Computed properties of Ti3B2O (C2/c)

This crystal was derived from Ti3C2O (C2/m; itself a constructed crystal) by replacing C by B, then rearranging the B and O atoms into a pattern of space group C2/c.

How was it computed?
We optimised the atoms and lattice with plane-wave r2SCAN in our DFT code, keeping the symmetry. We then ran the hybrid HSE06 (our DFT code) on the result. For comparison we relaxed it with PBEsol (our DFT code).

Computing times, on virtual CPUs of a shared AMD EPYC server
Method | k-points | One run
r2SCAN (our DFT code) | 7×7×6 | 60 s on 1 CPU
r2SCAN (VASP) | 7×7×6 | not given
PBEsol (our DFT code) | 7×7×6 | 45 s on 1 CPU
r2SCAN-L (VASP) | 7×7×6 | not given
r2SCAN+D3(BJ)-ATM (our DFT code) | 7×7×6 | 60 s on 2 CPUs
HSE06 (our DFT code) | 7×7×6 | 73 s on 6 CPUs
PBEsol+DMFT (w2dynamics) | 6×8×8 | not given
One run is the wall time to compute the 12-atom cell from scratch, at fixed geometry with those k-points, plus any analysis of its bands, orbitals and charges, which differs between methods. DMFT's k-points and times are for primitive cells, which can have fewer atoms, and one run covers its bands and all the iterations of its loop.

HSE06 tends to make a metal's bands too wide and its moments too large, so a GGA is often nearer to measurement. The density of states is a broadened average over interpolated bands, and can be 20% or more from the value at the Fermi level itself.

Where are the atoms?
The crystal is monoclinic (C2/c). Its primitive cell in POSCAR format:
Ti3B2O
1.0
2.716 -4.6855 -0.0115
2.7226 4.6817 -0.0022
-1.7919 -0.0038 5.0687
B O Ti
4 2 6
Direct
0.0013 0.9987 0
0.4987 0.5013 0.5
0.6649 0.3351 0
0.8351 0.1649 0.5
0.3327 0.6673 0
0.1673 0.8327 0.5
0.25 0.25 0.75
0.75 0.75 0.25
0.9222 0.5858 0.7492
0.0858 0.4222 0.2492
0.4142 0.0778 0.2508
0.5778 0.9142 0.7508

What does the calculation predict?
Property | Method and value
Formation energy (eV/atom) | r2SCAN gives −1.373, PBEsol gives −1.306
Volume per atom (Å³) | r2SCAN gives 10.75, PBEsol gives 10.50
Bulk modulus (GPa) | PBEsol gives 209
Density of states within 0.4 eV of E_F (states/eV per atom) | r2SCAN gives 0.24, HSE06 gives 0.18, PBEsol gives 0.28

It has no band gap in r2SCAN, and the states at the Fermi level are mainly Ti d. It has none in HSE06 either. Dynamical mean-field theory (PBEsol+DMFT in w2dynamics; U = 4.6 eV and J = 0.57 eV on Ti d; a static U of 8 eV on O p) describes the paramagnet at 600 K. Such results depend on U and J, and some true Mott insulators stay metals. The paramagnet is a Fermi liquid. It has a mass enhancement of 1.1 and no large unscreened d moment.

What is known of its stability?
At 0 K, PBEsol finds no imaginary vibration at the zone centre. In r2SCAN another ordering, of space group Immm, lies 5 meV/atom lower.